Relaxed crystal structures

CsIrS2 (P63/mmc), relaxed in r2SCAN:
{"group": "P6_3/mmc", "cell": {"a": 3.761, "c": 14.601}, "sites": [["Cs", "2c", "1/3", "2/3", 0.25], ["Ir", "2a", 0, 0, 0], ["S", "4f", "1/3", "2/3", 0.5743]]}

Cs2IrBr6 (Fm-3m), relaxed in r2SCAN:
{"group": "Fm-3m", "cell": {"a": 10.741}, "sites": [["Cs", "8c", 0.25, 0.25, 0.25], ["Ir", "4a", 0, 0, 0], ["Br", "24e", 0.2318, 0, 0]]}

Cs3Ir2Br9 (P63/mmc), relaxed in r2SCAN:
{"group": "P6_3/mmc", "cell": {"a": 7.59, "c": 19.269}, "sites": [["Cs", "2b", 0, 0, 0.25], ["Cs", "4f", "1/3", "2/3", 0.0698], ["Ir", "4f", "1/3", "2/3", 0.8352], ["Br", "6h", 0.5183, 0.0366, 0.25], ["Br", "12k", 0.8223, 0.6446, 0.0926]]}

CsIrF6 (R-3), relaxed in r2SCAN:
{"group": "R-3", "cell": {"a": 7.853, "c": 7.953}, "sites": [["Cs", "3b", 0, 0, 0.5], ["Ir", "3a", 0, 0, 0], ["F", "18f", 0.1682, 0.2162, 0.1372]]}

Cs2KIrBr6 (Fm-3m), relaxed in r2SCAN:
{"group": "Fm-3m", "cell": {"a": 11.215}, "sites": [["Cs", "8c", 0.25, 0.25, 0.25], ["Ir", "4a", 0, 0, 0], ["K", "4b", 0.5, 0.5, 0.5], ["Br", "24e", 0.223, 0, 0]]}

Cs2LiIrI6 (Fm-3m), relaxed in r2SCAN:
{"group": "Fm-3m", "cell": {"a": 11.529}, "sites": [["Cs", "8c", 0.25, 0.25, 0.25], ["Ir", "4a", 0, 0, 0], ["Li", "4b", 0.5, 0.5, 0.5], ["I", "24e", 0.2349, 0, 0]]}

Cs2TlIrCl6 (Fm-3m), relaxed in PBEsol:
{"group": "Fm-3m", "cell": {"a": 10.567}, "sites": [["Cs", "8c", 0.25, 0.25, 0.25], ["Ir", "4a", 0, 0, 0], ["Tl", "4b", 0.5, 0.5, 0.5], ["Cl", "24e", 0.2214, 0, 0]]}

Cs2TlIrBr6 (Fm-3m), relaxed in PBEsol:
{"group": "Fm-3m", "cell": {"a": 11.046}, "sites": [["Cs", "8c", 0.25, 0.25, 0.25], ["Ir", "4a", 0, 0, 0], ["Tl", "4b", 0.5, 0.5, 0.5], ["Br", "24e", 0.2247, 0, 0]]}

Cs2TlIrBr6 (Fm-3m), relaxed in r2SCAN:
{"group": "Fm-3m", "cell": {"a": 11.226}, "sites": [["Cs", "8c", 0.25, 0.25, 0.25], ["Ir", "4a", 0, 0, 0], ["Tl", "4b", 0.5, 0.5, 0.5], ["Br", "24e", 0.2233, 0, 0]]}

Cs2TlIrBr6 (P-3m1), relaxed in r2SCAN:
{"group": "P-3m1", "cell": {"a": 7.647, "c": 8.033}, "sites": [["Cs", "2d", "1/3", "2/3", 0.8322], ["Ir", "1a", 0, 0, 0], ["Tl", "1b", 0, 0, 0.5], ["Br", "6i", 0.1555, 0.8445, 0.1806]]}

Cs2TlIrBr6 (P63mc), relaxed in r2SCAN:
{"group": "P6_3mc", "cell": {"a": 7.716, "c": 14.753}, "sites": [["Cs", "2a", 0, 0, 0.9], ["Cs", "2b", "1/3", "2/3", 0.5939], ["Ir", "2b", "1/3", "2/3", -0.0039], ["Tl", "2b", "1/3", "2/3", 0.2534], ["Br", "6c", 0.1776, 0.8224, 0.0936], ["Br", "6c", 0.4856, 0.5144, 0.8976]]}
